Relaxed structures: P4/mbm KAlF4(001) on Pcca BiGaO3(100)

2 cells of KAlF4(001) on 1 of BiGaO3(100), with [100] along [010]; the film is strained by +3.2% and −0.9% in the plane and −0.2% along its normal. The learned potential PET-MAD placed the film on the substrate, for up to three pairs of terminations. DFT then relaxed up to 6 Å on each side of the interface, with the rest of the substrate held and the rest of the film rigid, and the same atoms of each slab alone.

The interface (12 Al, 14 Bi, 48 F, 14 Ga, 12 K and 42 O atoms), relaxed in r2SCAN+rVV10:
142
Lattice="5.1431 0 0 0 9.8779 0 0 0 50.4" pbc="T T F"
O 3.679 4.163 6.536
O 3.116 6.975 6.643
O 1.654 9.649 6.659
Bi 4.786 5.827 6.989
Bi 0.261 1.045 7.421
Ga 2.668 8.46 7.56
Ga 2.75 3.908 8.063
O 0.973 4.083 8.24
O 4.213 9.347 8.172
O 3.402 2.423 8.935
O 3.691 5.306 9.142
O 1.954 7.8 9.166
O 1.083 0.722 9.416
Ga 2.596 1.407 10.25
Bi 0.042 3.749 10.215
Ga 2.566 6.405 10.221
Bi 0.038 8.764 10.154
O 1.085 5.54 10.906
O 3.913 0.478 11.098
O 1.838 2.521 11.547
O 3.322 7.296 11.667
O 3.956 4.435 12.072
O 1.187 9.374 12.072
Bi 0 1.125 12.913
Ga 2.572 3.549 12.913
Bi 0 6.064 12.913
Ga 2.572 8.488 12.913
O 1.187 4.435 13.754
O 3.956 9.374 13.754
O 3.289 2.47 14.266
O 1.854 7.408 14.266
O 1.187 0.504 14.778
O 3.956 5.443 14.778
Ga 2.572 1.39 15.619
Bi 0 3.814 15.619
Ga 2.572 6.329 15.619
Bi 0 8.753 15.619
O 3.956 0.504 16.46
O 1.187 5.443 16.46
O 1.854 2.47 16.973
O 3.289 7.408 16.973
O 3.956 4.435 17.485
O 1.187 9.374 17.485
Bi 0 1.125 18.326
Ga 2.572 3.549 18.326
Bi 0 6.064 18.326
Ga 2.572 8.488 18.326
O 1.187 4.435 19.167
O 3.956 9.374 19.167
O 1.805 7.318 19.546
O 3.339 2.497 19.649
O 1.166 0.552 20.242
O 4.157 5.636 20.35
Ga 2.611 6.436 20.936
Ga 2.544 1.502 20.99
Bi 5.066 8.798 21.089
Bi 0.074 3.931 21.169
O 3.923 0.64 21.893
O 1.589 5.287 21.943
O 3.074 7.806 22.065
O 1.963 2.613 22.333
O 0.83 9.42 23.113
Ga 2.483 4.17 23.194
O 4.273 4.567 23.25
Ga 2.218 8.282 23.61
Bi 4.566 0.851 23.92
O 1.51 6.886 24.528
O 3.341 9.277 24.656
O 1.607 4.048 24.77
Bi 0.162 5.457 25.105
K 2.207 2.811 26.903
K 2.312 7.963 26.857
F 1.767 5.404 27.439
F 1.81 0.441 27.548
F 4.763 2.638 27.461
F 4.831 7.562 27.493
F 3.55 4.285 28.91
F 3.576 9.217 29.009
F 3.085 1.837 29.242
Al 4.628 2.815 29.212
F 1.037 3.774 29.223
Al 2.036 5.289 29.203
F 3.073 6.771 29.157
Al 4.639 7.737 29.231
Al 2.043 0.343 29.274
F 1.04 8.704 29.337
F 0.511 1.333 29.546
F 0.505 6.239 29.522
F 2.257 5.189 30.948
F 2.245 0.276 31.016
F 4.497 3.035 30.955
F 4.463 7.87 30.981
K 4.654 0.388 32.282
K 2.082 2.857 32.283
K 4.654 5.327 32.282
K 2.082 7.796 32.283
F 2.085 0.388 33.574
F 4.653 2.858 33.574
F 2.085 5.327 33.574
F 4.653 7.797 33.574
Al 2.083 0.388 35.338
F 0.516 1.335 35.336
F 3.085 1.912 35.338
Al 4.654 2.857 35.337
F 1.08 3.805 35.337
F 3.651 4.381 35.339
Al 2.083 5.327 35.338
F 0.516 6.274 35.336
F 3.085 6.851 35.338
Al 4.654 7.796 35.337
F 1.08 8.744 35.337
F 3.651 9.32 35.339
F 2.083 0.389 37.102
F 4.655 2.856 37.101
F 2.083 5.328 37.102
F 4.655 7.795 37.101
K 4.654 0.388 38.392
K 2.082 2.857 38.393
K 4.654 5.327 38.392
K 2.082 7.796 38.393
F 2.061 0.379 39.7
F 4.648 2.865 39.691
F 2.061 5.318 39.7
F 4.648 7.804 39.691
F 3.094 1.892 41.433
F 3.094 6.831 41.433
Al 2.068 0.391 41.468
F 0.506 1.348 41.458
Al 4.638 2.86 41.454
F 1.037 3.833 41.468
F 3.63 4.375 41.458
Al 2.068 5.33 41.468
F 0.506 6.287 41.458
Al 4.638 7.799 41.454
F 1.037 8.772 41.468
F 3.63 9.314 41.458
F 2.076 0.403 43.234
F 4.626 2.852 43.223
F 2.076 5.342 43.234
F 4.626 7.791 43.223
K 4.647 0.383 43.861
K 4.647 5.322 43.861

The strained slab of P4/mbm KAlF4(001) alone (12 Al, 48 F and 12 K atoms), relaxed in r2SCAN+rVV10:
72
Lattice="5.1431 0 0 0 9.8779 0 0 0 30.24" pbc="T T F"
K 2.08 2.894 6.627
K 2.08 7.833 6.627
F 1.949 0.434 7.242
F 4.656 2.761 7.232
F 1.95 5.372 7.243
F 4.656 7.698 7.231
F 3.566 4.335 8.891
F 3.566 9.274 8.889
Al 2.031 0.378 9.004
F 3.041 1.889 9.007
Al 4.606 2.843 8.99
F 1.024 3.8 9
Al 2.03 5.317 9.004
F 3.041 6.827 9.007
Al 4.606 7.782 8.989
F 1.024 8.739 8.998
F 0.486 1.343 9.137
F 0.486 6.282 9.137
F 2.114 0.326 10.764
F 4.557 2.929 10.753
F 2.113 5.267 10.764
F 4.558 7.869 10.753
K 4.65 0.395 12.06
K 2.078 2.864 12.061
K 4.65 5.333 12.06
K 2.078 7.802 12.061
F 2.082 0.394 13.352
F 4.649 2.865 13.351
F 2.082 5.333 13.352
F 4.649 7.803 13.351
Al 2.079 0.395 15.115
F 0.512 1.342 15.114
F 3.081 1.918 15.116
Al 4.65 2.864 15.115
F 1.076 3.812 15.115
F 3.647 4.387 15.117
Al 2.079 5.334 15.115
F 0.512 6.281 15.114
F 3.081 6.857 15.116
Al 4.65 7.803 15.115
F 1.076 8.75 15.115
F 3.647 9.326 15.117
F 2.079 0.395 16.879
F 4.651 2.863 16.879
F 2.079 5.334 16.879
F 4.651 7.802 16.879
K 4.65 0.395 18.169
K 2.078 2.864 18.171
K 4.65 5.333 18.169
K 2.078 7.802 18.171
F 2.057 0.385 19.478
F 4.644 2.871 19.469
F 2.057 5.324 19.478
F 4.644 7.81 19.469
Al 2.064 0.398 21.246
F 0.502 1.355 21.236
F 3.09 1.898 21.211
Al 4.634 2.866 21.232
F 1.033 3.84 21.246
F 3.627 4.382 21.236
Al 2.064 5.337 21.246
F 0.502 6.294 21.236
F 3.09 6.837 21.211
Al 4.634 7.805 21.232
F 1.033 8.778 21.246
F 3.627 9.321 21.236
F 2.072 0.409 23.011
F 4.622 2.858 23.001
F 2.072 5.348 23.011
F 4.622 7.797 23.001
K 4.643 0.39 23.639
K 4.643 5.329 23.639
